Relaxed surfaces of CaY3O2N2 (P4/mmm)

Miller indices refer to the conventional cell with roughly a = 4.8 Å, c = 4.8 Å. A slab's termination, or an adsorbate's site, needn't be the most stable one. Unless it was free, the lattice is the bulk crystal's, which may come from another functional.

A (001) slab (3 Ca, 6 N, 6 O and 9 Y atoms), relaxed in r2SCAN with the first 8 atoms held:
24
Lattice="4.8363 0 0 0 4.8363 0 0 0 27.4209" pbc="T T F"
Ca 0 0 12.498
O 2.418 0 12.498
O 0 2.418 12.498
Y 2.418 2.418 12.498
N 0 0 14.923
Y 2.418 0 14.923
Y 0 2.418 14.923
N 2.418 2.418 14.923
Ca 0 0 7.625
O 2.418 0 7.734
O 0 2.418 7.734
Y 2.418 2.418 7.736
N 0 0 10.048
N 2.418 2.418 9.982
Y 2.418 0 10.087
Y 0 2.418 10.087
Y 2.418 2.418 17.328
Ca 0 0 17.352
O 2.418 0 17.402
O 0 2.418 17.402
N 2.418 2.418 19.638
N 0 0 19.772
Y 2.418 0 19.76
Y 0 2.418 19.76

A (100) slab (3 Ca, 6 N, 6 O and 9 Y atoms), relaxed in r2SCAN with the first 8 atoms held:
24
Lattice="4.8363 0 0 0 4.8484 0 0 0 27.3907" pbc="T T F"
Ca 0 0 12.486
O 2.418 0 12.486
N 0 2.424 12.486
Y 2.418 2.424 12.486
O 0 0 14.904
Y 2.418 0 14.904
Y 0 2.424 14.904
N 2.418 2.424 14.904
Ca 0 0 7.554
N 0 2.424 7.726
Y 2.418 2.424 7.71
O 2.418 0 7.796
N 2.418 2.424 9.995
O 0 0 10.063
Y 2.418 0 10.081
Y 0 2.424 10.063
Ca 0 0 17.301
Y 2.418 2.424 17.302
O 2.418 0 17.384
N 0 2.424 17.394
O 0 0 19.692
Y 2.418 0 19.697
Y 0 2.424 19.658
N 2.418 2.424 19.7
